Relaxed surfaces of Ba3Ir2O9 (P63/mmc)

Miller indices refer to the conventional cell with roughly a = 5.8 Å, c = 14.2 Å. A slab's termination, or an adsorbate's site, needn't be the most stable one. Unless it was free, the lattice is the bulk crystal's, which may come from another functional.

A (0001) slab (6 Ba, 4 Ir and 18 O atoms), relaxed in r2SCAN:
28
Lattice="5.8295 0 0 -2.9147 5.0485 0 0 0 27.9481" pbc="T T F"
O 1.515 0.875 8.042
O 4.315 0.875 8.042
O 2.915 3.299 8.042
Ba 0 3.366 8.164
Ir 2.915 1.683 8.916
O 2.915 0.166 10.334
O 1.601 2.441 10.334
O 4.228 2.441 10.334
Ba 0 0 10.395
Ir 2.915 1.683 11.712
O 1.55 0.895 12.68
O 4.28 0.895 12.68
O 2.915 3.259 12.68
Ba 0 3.366 12.804
Ba 2.915 1.683 15.146
O 0 1.789 15.271
O -1.365 4.154 15.271
O 1.365 4.154 15.271
Ir 0 3.366 16.239
Ba 0 0 17.555
O -1.314 2.607 17.616
O 1.314 2.607 17.616
O 0 4.882 17.616
Ir 0 3.366 19.035
Ba 2.915 1.683 19.786
O 0 1.749 19.908
O -1.4 4.174 19.908
O 1.4 4.174 19.908

A (10-10) slab (18 Ba, 12 Ir and 54 O atoms), relaxed in r2SCAN:
84
Lattice="5.8295 0 0 0 14.5269 0 0 0 30.9454" pbc="T T F"
Ba 0 3.632 8.15
O 2.915 3.632 8.105
O 1.507 1.272 8.847
O 4.322 1.272 8.847
O 1.507 5.992 8.847
O 4.322 5.992 8.847
Ir 2.915 2.23 9.552
Ir 2.915 5.034 9.552
O 0 8.487 9.68
O 0 13.305 9.68
Ba 2.915 8.356 9.79
Ba 2.915 13.435 9.79
O 1.6 3.632 10.308
O 4.23 3.632 10.308
O 1.323 10.896 10.497
O 4.506 10.896 10.497
O 2.915 1.305 11.174
O 2.915 5.959 11.174
Ir 0 9.525 11.2
Ir 0 12.267 11.2
Ba 0 1.188 11.33
Ba 0 6.076 11.33
O 1.367 8.557 12.018
O 4.463 8.557 12.018
O 1.367 13.234 12.019
O 4.463 13.234 12.019
O 0 10.896 12.725
Ba 2.915 3.632 12.943
Ba 2.915 10.896 12.933
O 0 3.632 13.15
O 1.369 1.284 13.87
O 4.461 1.284 13.87
O 1.369 5.981 13.871
O 4.461 5.981 13.871
Ba 0 8.469 14.599
Ba 0 13.322 14.599
Ir 0 2.244 14.66
Ir 0 5.021 14.66
O 2.915 8.554 14.705
O 2.915 13.237 14.705
O 1.304 3.632 15.407
O 4.526 3.632 15.407
O 1.611 10.896 15.538
O 4.219 10.896 15.538
O 0 1.291 16.24
O 0 5.974 16.24
Ba 2.915 1.206 16.347
Ba 2.915 6.059 16.347
Ir 2.915 9.507 16.285
Ir 2.915 12.285 16.285
O 1.546 8.547 17.075
O 4.283 8.547 17.075
O 1.546 13.244 17.075
O 4.283 13.244 17.075
O 2.915 10.896 17.796
Ba 0 3.632 18.012
Ba 0 10.896 18.003
O 2.915 3.632 18.221
O 1.548 1.293 18.927
O 4.282 1.293 18.927
O 1.548 5.971 18.927
O 4.282 5.971 18.927
Ba 2.915 8.452 19.615
Ba 2.915 13.339 19.615
Ir 2.915 2.261 19.745
Ir 2.915 5.003 19.745
O 0 8.569 19.772
O 0 13.222 19.771
O 1.591 3.632 20.449
O 4.238 3.632 20.449
O 1.315 10.896 20.637
O 4.514 10.896 20.637
Ba 0 1.093 21.155
Ba 0 6.171 21.155
O 2.915 1.224 21.266
O 2.915 6.041 21.265
Ir 0 9.493 21.393
Ir 0 12.298 21.393
O 1.407 8.535 22.098
O 4.422 8.535 22.098
O 1.407 13.256 22.098
O 4.422 13.256 22.098
O 0 10.896 22.84
Ba 2.915 10.895 22.796

A (21-30) slab (36 Ba, 24 Ir and 108 O atoms), relaxed in r2SCAN:
168
Lattice="14.5269 0 0 0 15.4233 0 0 0 28.8191" pbc="T T F"
O 3.633 12.706 8.051
O 1.161 11.119 8.313
O 6.104 11.119 8.313
O 8.434 9.529 8.595
O 13.358 9.529 8.595
O 10.896 7.953 8.918
Ba 3.632 15.299 8.904
O 1.275 13.734 9.187
O 5.99 13.734 9.187
Ir 2.242 12.162 9.355
Ir 5.023 12.162 9.354
Ba 8.37 12.145 9.51
Ba 13.422 12.145 9.51
O 10.896 10.392 9.721
O 3.633 10.701 9.672
O 3.632 2.655 9.859
Ir 9.505 8.927 9.946
Ir 12.287 8.927 9.946
O 1.26 1.104 10.088
O 6.005 1.104 10.088
Ba 1.065 9.068 10.096
Ba 6.2 9.068 10.096
O 8.544 7.389 10.362
O 13.249 7.389 10.362
O 8.493 14.878 10.417
O 13.299 14.878 10.417
O 3.633 13.166 10.546
Ba 10.896 5.883 10.621
Ba 3.633 5.29 10.785
O 10.896 13.358 10.755
O 1.321 11.637 10.926
O 5.944 11.637 10.926
O 1.281 3.743 11.034
O 5.984 3.743 11.034
Ir 2.232 2.171 11.225
Ir 5.033 2.17 11.225
O 8.58 9.97 11.221
O 13.213 9.97 11.221
Ba 8.317 2.062 11.4
Ba 13.475 2.062 11.401
O 10.896 8.404 11.419
O 3.632 0.69 11.505
O 10.896 0.425 11.621
O 3.633 8.157 11.621
O 1.328 6.661 11.796
O 5.937 6.661 11.795
Ir 9.525 14.365 11.854
Ir 12.267 14.365 11.854
Ba 1.226 14.247 11.95
Ba 6.039 14.247 11.95
O 8.591 4.887 12.072
O 13.202 4.887 12.073
O 8.547 12.818 12.186
O 13.245 12.818 12.186
O 3.633 3.162 12.376
O 10.896 3.45 12.475
Ba 3.633 11.044 12.504
Ba 10.896 11.052 12.503
O 1.309 1.633 12.753
O 5.956 1.633 12.753
O 1.282 9.229 12.812
O 5.983 9.229 12.812
Ir 2.248 7.664 13.049
Ir 5.018 7.664 13.049
Ba 8.482 7.833 13.12
Ba 13.31 7.833 13.12
O 8.562 15.385 13.08
O 13.23 15.385 13.081
O 10.896 5.928 13.324
O 3.633 6.17 13.322
O 10.896 13.86 13.296
Ir 9.512 4.442 13.61
Ir 12.28 4.442 13.61
Ba 1.197 4.362 13.823
Ba 6.068 4.362 13.823
O 3.633 13.654 13.775
O 8.548 2.895 13.966
O 13.244 2.895 13.966
O 1.282 12.131 14.041
O 5.983 12.131 14.041
O 3.633 8.631 14.2
O 8.544 10.504 14.294
O 13.248 10.504 14.294
Ba 3.633 1.092 14.409
Ba 10.896 1.112 14.41
O 1.281 7.123 14.525
O 5.984 7.123 14.525
O 10.896 8.995 14.619
O 8.545 5.496 14.778
O 13.247 5.496 14.778
O 1.285 14.731 14.854
O 5.98 14.731 14.853
O 10.896 3.973 15.044
Ba 8.461 13.265 14.996
Ba 13.331 13.265 14.996
Ir 2.249 13.185 15.209
Ir 5.017 13.185 15.209
O 3.632 3.766 15.523
O 10.896 11.457 15.497
O 3.633 11.699 15.495
O 1.298 2.241 15.739
O 5.967 2.241 15.739
Ba 1.218 9.794 15.699
Ba 6.047 9.794 15.699
Ir 9.511 9.963 15.77
Ir 12.281 9.963 15.77
O 8.546 8.397 16.007
O 13.247 8.398 16.007
O 8.573 0.571 16.066
O 13.219 0.571 16.066
Ba 3.633 6.575 16.316
Ba 10.896 6.583 16.315
O 3.633 14.177 16.344
O 10.896 14.465 16.443
O 1.284 4.808 16.634
O 5.981 4.809 16.633
O 1.327 12.739 16.747
O 5.938 12.739 16.746
Ba 8.49 3.38 16.869
Ba 13.302 3.38 16.869
Ir 2.262 3.262 16.966
Ir 5.003 3.262 16.965
O 8.592 10.965 17.024
O 13.2 10.965 17.024
O 3.633 1.778 17.198
O 10.896 9.47 17.199
O 10.896 1.513 17.314
Ba 1.054 0.141 17.419
Ba 6.211 0.141 17.419
O 3.633 9.223 17.401
Ir 9.495 0.033 17.594
Ir 12.296 0.033 17.594
O 1.316 7.656 17.598
O 5.949 7.657 17.598
O 8.544 13.883 17.785
O 13.248 13.884 17.785
O 8.585 5.989 17.893
O 13.208 5.989 17.893
Ba 10.896 12.337 18.034
O 3.633 4.269 18.064
Ba 3.633 11.744 18.199
O 10.896 4.461 18.274
O 1.23 2.748 18.403
O 6.036 2.749 18.402
O 1.28 10.237 18.457
O 5.985 10.237 18.457
O 8.523 1.099 18.731
O 13.268 1.099 18.731
Ba 8.329 8.558 18.723
Ba 13.463 8.558 18.723
Ir 2.241 8.7 18.873
Ir 5.024 8.7 18.873
O 10.896 14.971 18.961
O 10.896 6.925 19.147
O 3.633 7.234 19.098
Ba 1.106 5.481 19.31
Ba 6.159 5.482 19.309
Ir 9.506 5.464 19.465
Ir 12.286 5.465 19.465
O 8.539 3.893 19.632
O 13.253 3.893 19.632
Ba 10.896 2.328 19.915
O 3.633 9.674 19.901
O 1.171 8.098 20.224
O 6.095 8.098 20.224
O 8.425 6.508 20.506
O 13.367 6.508 20.506
O 10.896 4.921 20.768
